Relaxed surfaces of Ta2NbAu2 (I4/mmm)

Miller indices refer to the conventional cell with roughly a = 3.4 Å, c = 15.4 Å. A slab's termination, or an adsorbate's site, needn't be the most stable one. Unless it was free, the lattice is the bulk crystal's, which may come from another functional.

A (001) slab (2 Au, 1 Nb and 2 Ta atoms), relaxed in RPBE:
5
Lattice="3.4283 0 0 0 3.4283 0 0 0 21.0527" pbc="T T F"
Au 0 0 7.438
Ta 1.714 1.714 9.018
Nb 0 0 10.526
Ta 1.714 1.714 12.035
Au 0 0 13.615

A (001) slab with CO added as an adsorbate (8 Au, 1 C, 4 Nb, 1 O and 8 Ta atoms), relaxed in RPBE with the first 12 atoms held:
22
Lattice="6.8566 0 0 0 6.8566 0 0 0 21.0527" pbc="T T F"
Au 0 0 6.188
Au 3.428 0 6.188
Au 0 3.428 6.188
Au 3.428 3.428 6.188
Ta 1.714 1.714 7.768
Ta 5.142 1.714 7.768
Ta 1.714 5.142 7.768
Ta 5.142 5.142 7.768
Nb 0 0 9.276
Nb 3.428 0 9.276
Nb 0 3.428 9.276
Nb 3.428 3.428 9.276
Ta 5.142 5.141 10.695
Ta 5.142 1.715 10.765
Ta 1.714 5.144 10.765
Ta 1.714 1.711 11.092
Au 3.558 3.56 12.351
Au 6.727 3.56 12.351
Au 3.562 6.723 12.351
Au 6.723 6.723 12.351
C 1.714 1.712 13.288
O 1.714 1.713 14.469

A (001) slab with CO added as an adsorbate (8 Au, 1 C, 4 Nb, 1 O and 8 Ta atoms), relaxed in RPBE with the first 12 atoms held:
22
Lattice="6.8566 0 0 0 6.8566 0 0 0 21.0527" pbc="T T F"
Au 0 0 6.188
Au 3.428 0 6.188
Au 0 3.428 6.188
Au 3.428 3.428 6.188
Ta 1.714 1.714 7.768
Ta 5.142 1.714 7.768
Ta 1.714 5.142 7.768
Ta 5.142 5.142 7.768
Nb 0 0 9.276
Nb 3.428 0 9.276
Nb 0 3.428 9.276
Nb 3.428 3.428 9.276
Ta 1.747 1.757 10.778
Ta 5.109 1.757 10.778
Ta 1.759 5.106 10.78
Ta 5.097 5.106 10.78
Au -0.001 6.854 12.347
Au 3.427 0.013 12.367
Au 3.427 3.423 12.435
Au 0 3.45 12.366
C 0.001 0.021 14.384
O 0.003 0.021 15.536
